Relaxed point defects in NaGe2N3 (Cmc21)

Each is one defect in a periodic cell, named by the atoms that it adds and removes. Nearby atoms may have rearranged, and its site needn't be the most stable one. Unless it was free, the lattice is the bulk crystal's, which may come from another functional.

Na in place of one N atom (Ge24N35Na13, charge +3, atomic moments summing to 0.6 μB), loosely relaxed in r2SCAN:
72
Lattice="-9.8733 0 0 -4.9366 8.6671 0 0 0 -10.2494" pbc="T T T"
Ge -6.649 1.999 -10.228
Na -6.634 5.057 -9.047
N -2.846 2.117 -8.508
N -11.876 5.023 -8.512
N -12.778 7.916 -8.455
N -7.039 7.85 -8.484
N -7.039 2.21 -8.389
Na -4.808 0.798 -8.146
N -9.887 1.497 -8.081
N -9.943 7.282 -8.111
Na -9.735 3.825 -7.977
N -4.87 4.306 -8.032
Na -4.885 6.755 -7.861
Ge -1.664 0.876 -7.754
Ge -3.14 3.794 -7.757
Ge -8.233 0.911 -7.694
Ge -11.595 6.691 -7.718
Ge -8.316 6.692 -7.677
Ge -5.922 3.11 -7.184
N -2.169 0.745 -5.955
N -7.873 0.758 -5.856
N -5.077 1.76 -5.929
N -2.845 3.69 -5.93
N -11.951 6.564 -5.895
N -7.909 6.575 -5.841
N -6.954 3.665 -5.73
N -9.869 4.245 -5.597
N -4.978 7.186 -5.597
Na -9.957 1.926 -5.407
Na -9.939 7.876 -5.418
Ge -3.312 2.034 -5.266
Na -4.86 4.935 -5.277
Ge -11.498 4.897 -5.188
Ge -8.25 4.871 -5.154
Ge -6.622 7.772 -5.194
Ge -13.209 7.748 -5.142
Ge -6.744 1.951 -5.025
N -3.011 2.082 -3.42
N -11.907 5.009 -3.364
N -6.972 7.904 -3.373
N -12.836 7.899 -3.315
N -6.94 2.054 -3.215
N -7.926 4.975 -3.242
N -9.934 7.35 -3.077
N -9.913 1.501 -3.024
N -4.924 4.462 -2.977
Na -9.992 3.746 -2.917
Ge -1.706 0.921 -2.659
Ge -3.276 3.792 -2.68
Ge -8.269 6.781 -2.715
Na -4.988 6.761 -2.727
Na -4.953 0.93 -2.588
Ge -6.543 3.801 -2.642
Ge -11.572 6.706 -2.641
Ge -8.283 0.893 -2.546
N -2.865 3.624 -0.858
N -2.127 0.745 -0.839
N -6.942 3.711 -0.77
N -11.953 6.562 -0.804
N -7.929 6.588 -0.85
N -7.907 0.799 -0.714
Ge -8.409 4.827 -0.712
N -9.956 4.14 -0.373
Na -4.767 4.803 -0.416
N -4.985 1.4 -0.318
N -4.994 7.09 -0.333
Na -9.973 1.866 -0.168
Na -9.929 7.727 -0.213
Ge -3.294 1.991 -0.067
Ge -11.598 4.888 -0.091
Ge -6.653 7.77 -0.069
Ge -13.2 7.758 -0.019

Na in place of one N atom (Ge24N35Na13, charge -1, atomic moments summing to 0.7 μB), loosely relaxed in r2SCAN:
72
Lattice="-9.8733 0 0 -4.9366 8.6671 0 0 0 -10.2494" pbc="T T T"
Ge -8.513 4.876 -10.199
Na -6.23 5.596 -9.428
N -2.867 2.104 -8.493
N -11.813 4.978 -8.5
N -12.847 7.851 -8.468
N -6.949 7.851 -8.499
N -6.915 2.055 -8.403
N -9.851 1.528 -8.1
N -4.901 4.376 -8.11
N -9.918 7.424 -8.001
Ge -1.638 0.877 -7.766
Na -4.905 1.024 -7.839
Na -9.773 3.844 -7.841
Ge -3.234 3.798 -7.767
Ge -8.284 6.575 -7.794
Ge -11.542 6.701 -7.76
Ge -8.189 0.893 -7.731
Ge -6.691 3.863 -7.651
Na -4.871 6.743 -7.668
N -7.821 0.749 -5.887
N -2.025 0.76 -5.933
N -2.85 3.633 -5.937
N -11.978 6.517 -5.938
N -7.871 6.574 -5.88
N -6.907 3.628 -5.77
N -4.923 1.337 -5.492
N -9.84 4.261 -5.528
Na -9.858 1.925 -5.391
N -4.954 7.133 -5.431
Na -9.894 7.698 -5.398
Na -4.892 4.799 -5.325
Ge -3.263 1.96 -5.205
Ge -11.517 4.866 -5.202
Ge -8.164 4.88 -5.158
Ge -6.634 7.752 -5.161
Ge -6.579 1.946 -5.11
Ge -13.157 7.751 -5.14
N -2.869 2.12 -3.385
N -11.956 5.018 -3.39
N -6.965 2.083 -3.279
N -7.816 5.017 -3.33
N -12.765 7.89 -3.319
N -7.021 7.919 -3.338
N -9.859 1.482 -3.046
Na -9.874 3.798 -2.995
N -4.947 4.389 -2.965
N -9.898 7.281 -3.026
Na -4.915 0.922 -2.79
Na -4.977 6.728 -2.849
Ge -3.272 3.78 -2.663
Ge -8.217 0.897 -2.576
Ge -1.646 0.923 -2.644
Ge -6.623 3.791 -2.569
Ge -11.534 6.67 -2.606
Ge -8.244 6.683 -2.598
N -2.03 0.864 -0.811
N -2.917 3.635 -0.825
N -10.013 4.338 -0.832
N -11.995 6.555 -0.788
N -7.865 6.594 -0.796
N -7.885 0.8 -0.736
N -6.999 3.721 -0.73
Na -4.773 4.779 -0.546
N -5.006 7.148 -0.46
N -4.972 1.379 -0.44
Na -9.881 2.054 -0.226
Na -9.919 7.733 -0.159
Ge -3.323 1.993 -0.057
Ge -11.569 4.857 -0.116
Ge -13.223 7.77 -0.053
Ge -6.665 7.86 -0.119
Ge -6.62 2.027 -0.002

Na in place of one Ge atom (Ge23N36Na13, charge -3), relaxed in r2SCAN:
72
Lattice="-9.8733 0 0 -4.9366 8.6671 0 0 0 -10.2494" pbc="T T T"
N -6.928 2.109 -8.496
N -2.87 2.158 -8.488
N -12.002 5.04 -8.499
N -12.757 7.901 -8.493
N -6.998 7.942 -8.479
N -7.887 4.986 -8.263
N -9.839 1.535 -8.061
Na -9.909 3.889 -8.087
Na -4.891 0.925 -7.971
N -4.957 4.43 -8.012
Na -4.965 6.766 -7.955
N -9.874 7.298 -7.993
Ge -8.165 0.92 -7.761
Ge -1.646 0.939 -7.749
Ge -6.646 3.818 -7.722
Ge -3.293 3.814 -7.733
Ge -11.54 6.673 -7.747
Ge -8.191 6.653 -7.714
N -7.772 0.748 -5.935
N -2.012 0.818 -5.913
N -6.974 3.628 -5.868
N -2.867 3.66 -5.911
N -11.954 6.525 -5.918
N -7.825 6.602 -5.848
N -4.895 1.363 -5.604
N -9.858 4.29 -5.56
N -4.938 7.207 -5.61
Na -4.938 4.885 -5.493
Na -9.81 1.979 -5.444
Na -9.888 7.71 -5.42
Ge -6.548 1.962 -5.186
Ge -3.265 1.994 -5.172
Ge -11.518 4.866 -5.165
Ge -8.188 4.886 -5.162
Ge -13.152 7.758 -5.184
Ge -6.586 7.806 -5.168
N -6.908 2.052 -3.374
N -12.783 7.865 -3.354
N -6.962 7.957 -3.36
N -2.899 2.127 -3.334
N -4.943 4.404 -3.251
N -11.933 4.989 -3.347
N -7.803 5.008 -3.327
N -9.823 1.5 -3.117
N -9.881 7.234 -3.106
Na -9.853 3.837 -2.772
Na -4.979 6.695 -2.766
Na -4.9 0.855 -2.709
Ge -8.185 0.903 -2.639
Ge -1.604 0.965 -2.615
Ge -6.531 3.762 -2.636
Ge -3.358 3.822 -2.638
Ge -11.519 6.662 -2.617
Ge -8.197 6.721 -2.59
N -6.693 3.523 -0.869
N -7.795 0.753 -0.815
N -1.902 0.944 -0.773
N -3.271 3.72 -0.772
N -11.981 6.525 -0.813
N -7.87 6.793 -0.834
N -10.171 4.052 -0.544
N -4.962 7.219 -0.418
N -4.863 1.108 -0.292
Na -9.742 1.947 -0.155
Ge -6.482 1.927 -0.102
Ge -3.296 1.983 -0.076
Ge -11.669 4.77 -0.12
Na -8.251 4.799 -0.133
Na -5.127 4.946 -0.068
Na -9.896 7.492 -0.104
Ge -13.158 7.76 -0.079
Ge -6.641 7.851 -0.095

Na in place of one Ge atom (Ge23N36Na13, charge -2, atomic moments summing to 0.7 μB), loosely relaxed in r2SCAN:
72
Lattice="-9.8733 0 0 -4.9366 8.6671 0 0 0 -10.2494" pbc="T T T"
N -6.931 2.104 -8.498
N -2.852 2.158 -8.486
N -11.988 5.041 -8.475
N -12.761 7.898 -8.486
N -6.996 7.928 -8.485
N -7.934 4.961 -8.293
N -9.839 1.528 -8.069
Na -4.894 0.931 -7.96
N -4.964 4.42 -8.046
Na -4.964 6.753 -7.951
N -9.87 7.295 -8.021
Na -9.931 3.856 -7.948
Ge -8.165 0.919 -7.753
Ge -1.639 0.922 -7.747
Ge -6.661 3.819 -7.739
Ge -3.31 3.802 -7.724
Ge -8.192 6.64 -7.726
Ge -11.534 6.697 -7.731
N -7.77 0.748 -5.931
N -2.005 0.812 -5.915
N -6.969 3.632 -5.881
N -2.868 3.665 -5.91
N -11.939 6.532 -5.909
N -7.819 6.593 -5.864
N -4.891 1.368 -5.606
N -4.932 7.199 -5.609
N -9.854 4.277 -5.534
Na -4.943 4.878 -5.48
Na -9.806 1.961 -5.419
Na -9.867 7.721 -5.412
Ge -6.545 1.966 -5.193
Ge -3.258 1.988 -5.177
Ge -11.512 4.87 -5.165
Ge -8.18 4.885 -5.168
Ge -13.151 7.758 -5.183
Ge -6.581 7.797 -5.178
N -6.908 2.057 -3.38
N -6.953 7.956 -3.366
N -2.887 2.128 -3.341
N -11.915 4.991 -3.339
N -7.8 5.011 -3.33
N -12.788 7.869 -3.35
N -4.938 4.412 -3.216
N -9.821 1.525 -3.073
N -9.873 7.243 -3.097
Na -9.841 3.846 -2.849
Na -4.976 6.702 -2.774
Na -4.893 0.875 -2.722
Ge -3.343 3.819 -2.661
Ge -8.177 0.909 -2.637
Ge -1.602 0.957 -2.616
Ge -6.536 3.761 -2.636
Ge -11.514 6.679 -2.635
Ge -8.184 6.729 -2.6
N -6.746 3.529 -0.871
N -7.778 0.747 -0.815
N -1.892 0.928 -0.768
N -3.18 3.7 -0.789
N -11.942 6.554 -0.804
N -7.888 6.781 -0.834
N -10.273 4.013 -0.565
N -4.951 7.202 -0.423
N -4.86 1.158 -0.317
Na -8.324 4.783 -0.166
Na -9.723 1.896 -0.142
Ge -6.488 1.94 -0.099
Ge -3.276 1.964 -0.063
Ge -11.774 4.855 -0.069
Na -5.139 4.927 -0.104
Na -9.883 7.587 -0.112
Ge -13.16 7.772 -0.069
Ge -6.637 7.825 -0.095

Ge in place of one N atom (Ge25N35Na12, charge +1), loosely relaxed in r2SCAN:
72
Lattice="-9.8733 0 0 -4.9366 8.6671 0 0 0 -10.2494" pbc="T T T"
Ge -9.859 1.729 -8.764
N -3.139 2.068 -8.456
N -11.926 4.934 -8.487
N -7.825 4.928 -8.486
N -7.064 7.843 -8.491
N -12.69 7.851 -8.48
N -6.713 2.065 -8.447
N -4.936 4.522 -8.076
N -9.876 7.134 -8.122
Na -4.945 6.794 -7.905
Na -4.929 0.754 -7.84
Na -9.877 4.215 -7.784
Ge -7.964 0.863 -7.709
Ge -1.898 0.851 -7.727
Ge -6.533 3.78 -7.742
Ge -3.338 3.779 -7.745
Ge -11.544 6.606 -7.73
Ge -8.208 6.601 -7.733
N -7.775 0.725 -5.875
N -2.085 0.727 -5.888
N -6.975 3.613 -5.921
N -2.895 3.615 -5.925
N -11.922 6.498 -5.904
N -7.822 6.496 -5.909
N -4.933 7.155 -5.566
N -4.932 1.313 -5.518
N -9.872 4.192 -5.499
Na -9.86 1.857 -5.334
Na -4.927 4.844 -5.347
Na -9.867 7.661 -5.332
Ge -3.297 1.96 -5.155
Ge -11.554 4.82 -5.169
Ge -8.19 4.819 -5.169
Ge -13.147 7.711 -5.158
Ge -6.595 7.711 -5.166
Ge -6.567 1.961 -5.146
N -11.949 4.979 -3.353
N -7.8 4.975 -3.352
N -6.982 2.087 -3.33
N -2.89 2.089 -3.338
N -12.769 7.855 -3.33
N -6.982 7.851 -3.342
N -9.877 1.469 -3.048
Na -9.878 3.901 -2.989
N -4.938 4.376 -2.989
N -9.875 7.237 -3.017
Na -4.939 0.88 -2.845
Na -4.942 6.682 -2.728
Ge -8.215 0.867 -2.627
Ge -1.668 0.862 -2.635
Ge -6.585 3.765 -2.598
Ge -3.289 3.765 -2.602
Ge -11.524 6.644 -2.608
Ge -8.225 6.641 -2.61
Na -9.898 2.346 -0.951
N -1.991 0.792 -0.763
N -6.989 3.628 -0.775
N -2.88 3.627 -0.78
N -11.961 6.544 -0.797
N -7.784 6.535 -0.802
N -7.91 0.806 -0.743
N -9.875 4.537 -0.65
N -4.94 1.307 -0.55
N -4.936 7.155 -0.353
Na -4.929 4.844 -0.2
Na -9.867 7.632 -0.228
Ge -3.325 1.949 -0.069
Ge -6.552 1.952 -0.061
Ge -11.544 4.874 -0.069
Ge -8.206 4.868 -0.068
Ge -6.603 7.75 -0.057
Ge -13.147 7.754 -0.05

Ge in place of one N atom (Ge25N35Na12, charge +3), loosely relaxed in r2SCAN:
72
Lattice="-9.8733 0 0 -4.9366 8.6671 0 0 0 -10.2494" pbc="T T T"
N -4.937 7.821 -9.946
Ge -9.875 0.706 -8.857
N -6.748 2.133 -8.494
N -3.126 2.13 -8.489
N -11.888 4.898 -8.466
N -7.849 4.906 -8.47
N -12.524 7.843 -8.469
N -7.242 7.846 -8.476
N -4.934 4.523 -8.186
N -9.879 7.131 -8.183
Na -4.938 0.747 -7.926
Na -9.869 3.792 -7.904
Na -4.954 6.696 -7.808
Ge -7.814 0.863 -7.748
Ge -2.061 0.859 -7.745
Ge -6.52 3.822 -7.743
Ge -3.351 3.818 -7.74
Ge -11.472 6.534 -7.694
Ge -8.283 6.538 -7.694
N -7.816 0.786 -5.919
N -2.058 0.785 -5.915
N -6.935 3.653 -5.927
N -2.942 3.653 -5.922
N -11.907 6.51 -5.89
N -7.847 6.516 -5.889
N -4.936 1.316 -5.578
N -9.873 4.2 -5.595
N -4.939 7.201 -5.577
Na -9.869 1.894 -5.274
Na -4.934 4.882 -5.29
Na -9.873 7.684 -5.277
Ge -6.553 1.993 -5.173
Ge -3.319 1.992 -5.17
Ge -11.538 4.812 -5.187
Ge -8.211 4.813 -5.189
Ge -13.14 7.741 -5.197
Ge -6.611 7.744 -5.192
N -6.96 2.12 -3.36
N -2.91 2.12 -3.355
N -11.915 4.976 -3.37
N -7.831 4.978 -3.372
N -12.764 7.884 -3.365
N -6.982 7.889 -3.36
N -9.868 1.496 -2.983
Na -9.876 3.882 -2.904
N -4.938 4.468 -2.927
Na -4.94 6.758 -2.864
N -9.874 7.269 -2.904
Na -4.939 0.901 -2.84
Ge -8.184 0.901 -2.654
Ge -11.541 6.646 -2.654
Ge -8.205 6.648 -2.655
Ge -1.679 0.909 -2.648
Ge -6.586 3.803 -2.623
Ge -3.289 3.803 -2.62
N -12.101 6.457 -0.861
N -7.641 6.458 -0.864
N -7.83 0.818 -0.783
N -2.022 0.831 -0.77
Na -9.839 2.242 -0.799
N -6.986 3.638 -0.802
N -2.899 3.646 -0.796
N -4.932 1.277 -0.535
N -9.873 4.418 -0.503
Na -4.938 4.926 -0.274
Na -9.872 7.592 -0.293
Ge -6.515 1.991 -0.101
Ge -3.352 1.994 -0.097
Ge -11.561 4.843 -0.047
Ge -8.185 4.844 -0.048
Ge -12.953 7.809 -0.019
Ge -6.794 7.81 -0.018

Ge in place of one N atom (Ge25N35Na12, charge +5), loosely relaxed in r2SCAN:
72
Lattice="-9.8733 0 0 -4.9366 8.6671 0 0 0 -10.2494" pbc="T T T"
Ge -6.816 4.395 -8.833
N -12.054 5.112 -8.577
N -2.911 2.134 -8.509
N -7.026 7.91 -8.499
N -12.61 8.05 -8.479
N -7.027 2.349 -8.394
N -9.842 7.007 -8.265
Na -4.795 0.63 -8.187
N -9.899 1.564 -8.113
Na -9.882 3.905 -8.006
N -5.055 4.251 -8.041
Na -4.878 6.762 -7.955
Ge -1.665 0.929 -7.759
Ge -3.189 3.82 -7.81
Ge -8.27 0.973 -7.686
Ge -11.554 6.703 -7.732
Ge -8.207 6.772 -7.661
Ge -5.846 2.949 -6.992
N -2.172 0.745 -5.977
N -2.946 3.734 -5.976
N -7.881 0.799 -5.857
N -7.826 6.51 -5.885
N -11.897 6.601 -5.917
N -5.072 1.656 -5.847
N -4.945 7.218 -5.687
N -6.922 3.62 -5.647
N -9.886 4.25 -5.638
Na -9.959 1.943 -5.387
Na -9.883 7.841 -5.364
Ge -3.283 2.039 -5.266
Ge -11.517 4.91 -5.219
Na -4.915 5.006 -5.217
Ge -13.19 7.766 -5.179
Ge -6.575 7.778 -5.217
Ge -8.261 4.83 -5.145
Ge -6.775 1.912 -4.912
N -2.999 2.105 -3.435
N -11.922 5.027 -3.4
N -12.814 7.935 -3.353
N -6.959 7.906 -3.409
N -7.94 4.967 -3.234
N -6.928 2.069 -3.109
N -9.917 7.352 -3.078
N -9.918 1.526 -3.027
Na -10.01 3.769 -2.874
N -4.925 4.507 -2.934
Ge -1.704 0.927 -2.675
Ge -3.273 3.809 -2.693
Ge -11.566 6.725 -2.676
Ge -8.253 6.784 -2.734
Na -4.96 6.813 -2.705
Na -4.914 0.927 -2.595
Ge -6.537 3.849 -2.627
Ge -8.31 0.895 -2.542
N -2.12 0.748 -0.854
N -2.874 3.63 -0.871
N -7.878 6.614 -0.885
N -11.956 6.584 -0.843
N -7.94 0.82 -0.712
N -6.91 3.752 -0.622
Ge -8.422 4.913 -0.619
Na -4.747 4.916 -0.489
N -4.965 1.343 -0.304
N -9.954 4.177 -0.305
N -4.955 7.141 -0.295
Na -9.905 7.691 -0.292
Na -9.984 1.893 -0.205
Ge -3.283 1.989 -0.092
Ge -11.62 4.918 -0.124
Ge -6.627 7.777 -0.075
Ge -6.62 1.918 -0.033
Ge -13.158 7.784 -0.011

Ge in place of one N atom (Ge25N35Na12, charge -1), loosely relaxed in r2SCAN:
72
Lattice="-9.8733 0 0 -4.9366 8.6671 0 0 0 -10.2494" pbc="T T T"
Ge -9.864 2.016 -8.503
N -3.166 2.06 -8.45
N -11.966 4.975 -8.507
N -7.812 4.958 -8.495
N -12.68 7.896 -8.488
N -7.041 7.887 -8.478
N -6.698 2.053 -8.447
N -9.871 7.129 -8.109
N -4.944 4.538 -8.029
Na -4.932 6.845 -7.908
Na -4.933 0.753 -7.792
Ge -6.555 3.774 -7.753
Ge -3.331 3.779 -7.756
Ge -11.567 6.641 -7.75
Ge -8.175 6.636 -7.75
Ge -8.077 0.924 -7.731
Ge -1.784 0.933 -7.734
Na -9.892 4.401 -7.646
N -7.737 0.706 -5.888
N -2.132 0.706 -5.89
N -6.979 3.629 -5.918
N -2.894 3.63 -5.923
N -11.932 6.5 -5.917
N -7.81 6.497 -5.917
N -4.934 1.328 -5.486
N -4.935 7.155 -5.547
Na -9.867 1.92 -5.438
N -9.875 4.265 -5.371
Na -4.934 4.842 -5.383
Na -9.865 7.658 -5.336
Ge -6.583 1.966 -5.159
Ge -3.286 1.966 -5.162
Ge -13.141 7.729 -5.173
Ge -6.603 7.727 -5.174
Ge -11.566 4.841 -5.143
Ge -8.184 4.839 -5.141
N -6.992 2.112 -3.345
N -2.877 2.114 -3.348
N -11.971 5 -3.332
N -7.782 4.997 -3.328
N -12.763 7.856 -3.347
N -6.983 7.853 -3.348
N -9.874 1.473 -3.039
Na -9.882 3.864 -2.954
N -4.939 4.369 -3.011
N -9.873 7.248 -3.006
Na -4.938 0.896 -2.86
Na -4.939 6.682 -2.769
Ge -8.2 0.871 -2.645
Ge -1.675 0.869 -2.646
Ge -6.583 3.771 -2.586
Ge -3.294 3.771 -2.589
Ge -11.528 6.661 -2.586
Ge -8.219 6.659 -2.581
N -7.797 0.764 -0.827
N -2.082 0.758 -0.829
Na -9.873 2.151 -0.781
N -6.978 3.641 -0.764
N -2.9 3.641 -0.768
N -7.791 6.547 -0.772
N -11.956 6.551 -0.778
N -9.878 4.479 -0.68
N -4.937 1.353 -0.587
N -4.935 7.15 -0.421
Na -4.933 4.856 -0.162
Na -9.871 7.689 -0.216
Ge -6.554 1.948 -0.058
Ge -3.32 1.947 -0.061
Ge -11.531 4.867 -0.07
Ge -8.226 4.861 -0.066
Ge -13.165 7.794 -0.045
Ge -6.578 7.793 -0.041

Ge in place of one N atom (Ge25N35Na12, charge +2, atomic moments summing to 0.6 μB), loosely relaxed in r2SCAN:
72
Lattice="-9.8733 0 0 -4.9366 8.6671 0 0 0 -10.2494" pbc="T T T"
N -4.937 7.889 -9.932
Ge -9.875 0.928 -8.928
N -6.746 2.112 -8.468
N -3.128 2.112 -8.468
N -11.886 4.89 -8.467
N -7.855 4.896 -8.47
N -12.504 7.854 -8.472
N -7.255 7.858 -8.479
N -4.936 4.554 -8.153
N -9.877 7.11 -8.184
Na -4.94 0.731 -7.92
Na -9.872 3.776 -7.909
Na -4.951 6.792 -7.824
Ge -7.88 0.852 -7.732
Ge -1.997 0.852 -7.734
Ge -6.52 3.81 -7.748
Ge -3.353 3.808 -7.746
Ge -11.479 6.538 -7.703
Ge -8.273 6.54 -7.704
N -7.806 0.765 -5.896
N -2.065 0.765 -5.897
N -6.939 3.64 -5.927
N -2.936 3.642 -5.925
N -11.902 6.499 -5.892
N -7.848 6.503 -5.893
N -4.935 1.307 -5.568
N -9.872 4.183 -5.58
N -4.937 7.161 -5.541
Na -9.868 1.862 -5.299
Na -4.932 4.854 -5.307
Na -9.872 7.676 -5.274
Ge -6.556 1.979 -5.172
Ge -3.315 1.979 -5.172
Ge -11.54 4.804 -5.187
Ge -8.206 4.805 -5.188
Ge -13.138 7.725 -5.192
Ge -6.61 7.727 -5.191
N -6.962 2.114 -3.359
N -2.907 2.118 -3.358
N -11.919 4.971 -3.367
N -7.825 4.972 -3.368
N -12.759 7.87 -3.364
N -6.988 7.875 -3.365
N -9.871 1.474 -3.001
Na -9.874 3.879 -2.94
N -4.937 4.456 -2.929
Na -4.942 6.75 -2.881
N -9.873 7.258 -2.898
Na -4.937 0.896 -2.822
Ge -8.181 0.887 -2.653
Ge -1.688 0.892 -2.651
Ge -6.585 3.791 -2.613
Ge -3.289 3.793 -2.612
Ge -11.544 6.64 -2.636
Ge -8.2 6.641 -2.638
Na -9.85 2.292 -0.858
N -12.128 6.46 -0.852
N -7.609 6.458 -0.857
N -7.785 0.801 -0.813
N -2.084 0.807 -0.811
N -6.984 3.638 -0.79
N -2.898 3.644 -0.787
N -9.873 4.483 -0.563
N -4.936 1.296 -0.527
Na -4.937 4.957 -0.255
Na -9.869 7.606 -0.28
Ge -6.525 1.984 -0.079
Ge -3.347 1.986 -0.08
Ge -8.186 4.853 -0.051
Ge -11.559 4.852 -0.049
Ge -12.984 7.825 -0.006
Ge -6.763 7.827 -0.008

Ge in place of one N atom (Ge25N35Na12, charge +4, atomic moments summing to 0.7 μB), loosely relaxed in r2SCAN:
72
Lattice="-9.8733 0 0 -4.9366 8.6671 0 0 0 -10.2494" pbc="T T T"
N -12.061 5.127 -8.58
N -2.927 2.159 -8.493
Ge -6.99 4.544 -8.498
N -7.052 7.921 -8.498
N -12.604 8.056 -8.49
N -7.063 2.394 -8.416
N -9.829 6.99 -8.263
Na -4.77 0.589 -8.225
N -9.911 1.555 -8.139
Na -9.96 3.88 -8.022
N -5.093 4.296 -8.026
Na -4.863 6.807 -7.981
Ge -1.677 0.931 -7.757
Ge -3.208 3.854 -7.808
Ge -8.274 0.979 -7.718
Ge -11.542 6.713 -7.735
Ge -8.196 6.746 -7.617
Ge -5.818 2.915 -7.037
N -2.149 0.766 -5.96
N -2.95 3.742 -5.974
N -7.899 0.777 -5.893
N -5.062 1.632 -5.881
N -11.908 6.596 -5.92
N -7.883 6.582 -5.817
N -6.929 3.607 -5.715
N -9.881 4.269 -5.693
N -4.969 7.218 -5.696
Na -9.951 1.963 -5.374
Ge -3.281 2.045 -5.261
Na -9.903 7.842 -5.331
Ge -8.253 4.848 -5.181
Ge -11.506 4.907 -5.216
Na -4.937 4.999 -5.249
Ge -13.208 7.75 -5.186
Ge -6.586 7.792 -5.178
Ge -6.788 1.895 -4.976
N -2.998 2.105 -3.429
N -11.891 5.008 -3.392
N -12.827 7.909 -3.36
N -6.951 7.903 -3.367
N -7.899 4.973 -3.344
N -6.914 2.024 -3.192
N -9.912 1.543 -3.022
N -4.933 4.476 -2.993
N -9.896 7.343 -3.047
Na -9.928 3.815 -2.776
Ge -1.698 0.931 -2.66
Ge -6.568 3.818 -2.692
Ge -3.284 3.818 -2.691
Ge -11.553 6.718 -2.676
Ge -8.237 6.72 -2.713
Na -4.96 6.766 -2.671
Ge -8.295 0.892 -2.56
Na -4.91 0.923 -2.577
N -6.951 3.645 -0.864
N -2.888 3.655 -0.86
N -7.829 6.571 -0.88
N -2.103 0.771 -0.833
N -11.944 6.584 -0.846
N -7.908 0.813 -0.733
Ge -8.261 4.869 -0.353
Na -4.877 4.852 -0.412
N -4.965 1.334 -0.271
N -9.911 4.224 -0.34
N -4.944 7.137 -0.275
Na -9.872 7.655 -0.312
Na -9.952 1.921 -0.23
Ge -6.618 1.988 -0.071
Ge -3.288 2.004 -0.085
Ge -11.586 4.92 -0.127
Ge -6.625 7.776 -0.08
Ge -13.143 7.787 -0.029

Ge in place of one Na atom (Ge25N36Na11, charge +3), loosely relaxed in r2SCAN:
72
Lattice="-9.8733 0 0 -4.9366 8.6671 0 0 0 -10.2494" pbc="T T T"
Na -9.868 1.99 -10.221
N -7.033 2.139 -8.529
N -2.837 2.14 -8.529
N -11.917 5.028 -8.488
N -7.823 5.031 -8.487
N -12.783 7.939 -8.479
N -6.964 7.939 -8.48
N -4.935 4.391 -8.145
N -9.874 7.316 -8.119
Na -4.938 0.977 -8.026
Na -4.941 6.699 -7.979
Na -9.873 3.928 -7.942
Ge -6.59 3.812 -7.783
Ge -3.28 3.811 -7.783
Ge -11.528 6.699 -7.764
Ge -8.22 6.7 -7.763
Ge -8.152 0.922 -7.709
Ge -1.719 0.923 -7.71
N -9.872 1.607 -7.523
N -2.905 3.64 -5.95
N -6.966 3.641 -5.949
N -11.87 6.512 -5.915
N -7.89 6.52 -5.91
N -7.985 0.877 -5.796
N -1.895 0.87 -5.799
N -4.937 1.341 -5.642
N -4.937 7.145 -5.637
Ge -9.874 1.859 -5.481
N -9.871 3.907 -5.459
Na -4.929 4.843 -5.413
Na -9.875 7.732 -5.35
Ge -6.541 2.011 -5.164
Ge -3.333 2.01 -5.164
Ge -11.558 4.792 -5.172
Ge -8.187 4.793 -5.171
Ge -13.163 7.678 -5.16
Ge -6.585 7.68 -5.16
N -9.872 1.436 -3.478
N -6.947 2.135 -3.356
N -2.923 2.135 -3.357
N -11.888 4.99 -3.358
N -7.851 4.993 -3.358
N -12.782 7.871 -3.354
N -6.964 7.873 -3.355
N -4.935 4.404 -3.081
N -9.873 7.293 -3.038
Na -4.941 0.919 -2.759
Ge -8.197 0.916 -2.717
Ge -1.674 0.917 -2.717
Na -9.874 3.781 -2.734
Na -4.94 6.686 -2.737
Ge -6.574 3.826 -2.619
Ge -3.296 3.825 -2.619
Ge -11.512 6.682 -2.628
Ge -8.233 6.683 -2.627
N -7.941 0.838 -0.854
N -1.93 0.836 -0.854
N -6.959 3.691 -0.8
N -2.911 3.691 -0.8
N -11.905 6.577 -0.799
N -7.839 6.578 -0.8
N -4.935 1.356 -0.431
N -9.87 4.244 -0.409
N -4.935 7.157 -0.407
Na -4.927 4.853 -0.211
Na -9.867 7.716 -0.219
Ge -6.602 1.993 -0.116
Ge -3.268 1.993 -0.116
Ge -11.53 4.887 -0.071
Ge -8.211 4.887 -0.071
Ge -13.155 7.783 -0.096
Ge -6.588 7.783 -0.096
